Relaxed surfaces of Sr2CaWO6 (P21/c)

Miller indices refer to the conventional cell with roughly a = 5.8 Å, b = 5.8 Å, c = 10.0 Å, beta = 125.0°. A slab's termination, or an adsorbate's site, needn't be the most stable one. Unless it was free, the lattice is the bulk crystal's, which may come from another functional.

A (001) slab (4 Ca, 24 O, 8 Sr and 4 W atoms), relaxed in r2SCAN with the first 17 atoms held:
40
Lattice="5.7604 0 0 0 5.8753 0 0 0 30.3148" pbc="T T F"
Sr 2.952 0.25 11.974
Sr 5.724 3.188 11.998
O 2.423 2.779 12.177
O 3.96 4.509 13.644
O 4.448 1.835 13.707
Ca 0.023 0 14.034
W 2.904 2.938 14.034
O 1.848 1.367 14.424
O 1.36 4.04 14.361
O 3.384 3.097 15.891
Sr 0.083 2.688 16.07
Sr 2.855 5.625 16.093
O 5.315 0.159 16.272
O 1.091 4.304 17.74
O 1.579 1.102 17.803
W 0.035 0 18.129
Ca 2.915 2.938 18.129
O 3.344 3.188 7.714
O 5.421 0.169 8.045
Sr 5.613 2.706 8.031
Sr 3.004 5.518 8.043
O 1.014 4.23 9.604
O 1.658 0.994 9.666
Ca 2.871 2.903 9.887
W 0.055 5.863 9.915
O 4.788 1.615 10.244
O 4.199 4.823 10.202
O 0.456 5.727 11.796
O 4.72 1.563 18.481
O 4.261 4.74 18.498
O 0.473 5.792 20.013
Sr 5.707 3.207 20.202
Sr 3.018 0.124 20.257
O 2.363 2.645 20.273
O 4.351 1.732 21.773
W 2.864 2.968 21.995
O 4.217 4.334 21.952
O 1.634 4.339 22.173
Ca 0.108 0.13 22.359
O 1.915 1.744 22.923

A (011) slab (6 Ca, 36 O, 12 Sr and 6 W atoms), relaxed in r2SCAN with the first 22 atoms held:
60
Lattice="5.7604 0 0 -0.0234 10.0804 0 0 0 29.7225" pbc="T T F"
Ca 0 3.424 12.474
Ca 2.869 8.465 12.474
O 1.044 9.578 13.357
Sr 2.832 1.605 13.471
O 2.4 6.553 13.65
O 1.824 3.904 13.812
O 4.424 4.76 13.775
O 5.292 1.698 13.908
Sr 5.7 6.937 13.878
O 4.205 9.269 14.156
W 0.012 0.096 14.861
W 2.88 5.137 14.861
O 1.556 1.004 15.566
Sr 0.06 3.336 15.845
O 0.469 8.575 15.815
O 1.336 5.513 15.947
O 3.936 6.369 15.911
O 3.36 3.72 16.073
Sr 2.929 8.668 16.251
O 4.716 0.695 16.365
Ca 2.892 1.809 17.248
Ca 0 6.849 17.248
Ca 0.154 0.104 7.962
O 2.204 2.825 8.705
O 1.17 6.228 8.696
O 1.996 0.195 9.025
O 4.576 1.397 8.996
O 5.327 8.401 9.026
Sr 2.925 7.988 9.101
Sr 5.701 3.617 9.2
O 4.286 5.819 9.363
W 2.882 1.704 9.973
W 0.029 6.718 10.03
O 1.435 7.696 10.94
O 3.923 2.984 11.008
O 1.352 2.078 11.106
O 0.462 5.17 11.101
Sr 0.017 9.949 11.157
O 3.366 0.302 11.279
Sr 2.948 5.246 11.462
O 4.576 7.415 11.472
Sr 2.851 5.154 18.241
O 1.367 3.099 18.491
O 1.776 7.378 18.542
O 4.376 8.112 18.529
O 2.427 10.067 18.531
O 5.287 5.093 18.686
Sr 5.704 0.183 18.811
O 4.462 2.456 18.771
W 2.84 8.563 19.737
W 5.709 3.503 19.764
Sr 5.72 6.95 20.377
Sr 2.878 1.726 20.564
O 0.498 2.042 20.738
O 1.312 8.939 20.678
O 3.991 9.671 20.659
O 1.029 4.738 20.847
O 3.299 6.993 20.811
O 4.168 3.851 20.957
Ca 2.833 5.205 21.858

A (11-1) slab (6 Ca, 36 O, 12 Sr and 6 W atoms), relaxed in r2SCAN with the first 20 atoms held:
60
Lattice="8.1912 0 0 0.0164 8.2281 0 0 0 26.3472" pbc="T T F"
O 6.357 7.928 11.813
O 3.725 5.895 11.919
O 0.347 6.278 11.932
O 2.253 3.587 12.036
Ca 0.016 4.033 12.264
W 4.112 4.033 12.264
W 0.025 8.147 12.264
Ca 4.12 8.147 12.264
O 5.971 4.479 12.492
O 7.877 1.787 12.595
O 4.499 2.171 12.609
O 1.867 0.138 12.714
O 3.79 4.327 14.139
Sr 2.084 6.19 14.107
O 7.829 7.765 14.118
Sr 2.053 2.152 14.184
Sr 6.171 1.719 14.457
O 0.411 4.333 14.522
Sr 6.156 5.909 14.534
O 4.451 7.771 14.502
O 6.535 4.136 7.47
O 4.159 1.648 7.595
Ca 4.209 4.038 7.954
O 0.145 2.215 8.122
Ca 8.2 8.181 8.093
O 2.292 8.045 8.189
W 4.119 0.03 8.422
W 8.1 4.037 8.362
O 1.847 4.153 8.38
O 4.242 6.336 8.432
O 8.148 5.939 8.605
O 6.018 8.216 8.669
Sr 2.017 2.115 9.964
Sr 2.053 6.168 9.958
O 7.638 3.809 10.111
O 3.877 0.517 10.156
Sr 6.141 6.029 10.232
O 4.401 3.749 10.322
O 0.353 0.313 10.411
Sr 6.168 1.815 10.436
O 6.376 3.705 16.029
O 3.666 1.685 16.08
O 0.397 2.112 16.094
O 2.271 7.6 16.131
Ca 4.099 3.931 16.446
W 0.075 3.978 16.398
W 4.135 8.058 16.39
Ca 8.199 8.09 16.399
O 5.958 0.348 16.563
O 7.87 5.845 16.688
O 4.571 6.195 16.673
O 1.895 4.262 16.864
Sr 2.059 1.914 18.182
Sr 1.95 6.424 18.229
O 3.804 0.017 18.262
O 7.906 3.66 18.28
Sr 6.231 1.862 18.429
Sr 6.12 5.473 18.408
O 0.478 0.114 18.576
O 4.647 3.633 18.618

A (100) slab (6 Ca, 36 O, 12 Sr and 6 W atoms), relaxed in r2SCAN with the first 26 atoms held:
60
Lattice="5.8753 0 0 0 10.0005 0 0 0 29.5548" pbc="T T F"
O 2.779 3.798 12.418
O 0.159 8.798 12.418
Sr 0.25 3.329 12.735
Sr 2.688 8.329 12.735
O 4.773 1.197 12.8
O 4.04 6.197 12.8
O 1.571 0.968 13.236
O 1.367 5.969 13.236
W 0 0.043 13.877
W 2.938 5.043 13.877
O 4.509 4.118 14.518
O 4.304 9.119 14.518
Sr 3.188 1.758 15.019
O 1.835 3.89 14.954
Sr 5.625 6.758 15.019
O 1.102 8.89 14.954
O 5.716 1.289 15.336
O 3.097 6.289 15.336
Ca 0 3.391 16.236
Ca 2.938 8.391 16.236
O 2.779 0.493 17.137
O 0.159 5.493 17.137
Sr 0.25 0.024 17.453
O 4.04 2.892 17.518
Sr 2.688 5.024 17.453
O 4.773 7.892 17.518
O 2.038 8.041 7.728
Sr 3.123 2.124 7.881
O 4.853 4.141 7.995
O 0.581 1.753 8.118
Sr 0.443 6.261 8.233
O 4 9.761 8.419
O 1.709 4.166 8.512
W 0.163 3.233 9.132
W 3.033 8.404 9.171
O 4.516 7.361 9.578
O 4.367 2.389 9.888
Sr 5.829 0.224 10.231
O 1.902 7.098 10.172
Sr 3.276 4.949 10.294
O 5.784 4.736 10.456
O 2.508 9.6 10.518
O 1.053 2.347 10.597
Ca 2.954 1.694 11.529
Ca 0.047 6.689 11.523
O 1.332 2.647 17.928
O 1.595 7.618 17.997
W 0.023 6.723 18.607
W 2.903 1.799 18.692
O 4.28 5.807 19.243
O 4.503 0.942 19.273
Sr 5.535 3.404 19.506
Sr 3.437 8.671 19.457
O 1.039 5.463 19.631
O 1.812 0.583 19.715
O 3.033 3.132 20.014
O 5.677 7.962 20.015
Ca 2.788 5.697 20.882
Ca 0.97 9.177 21.295
O 2.526 7.773 21.505
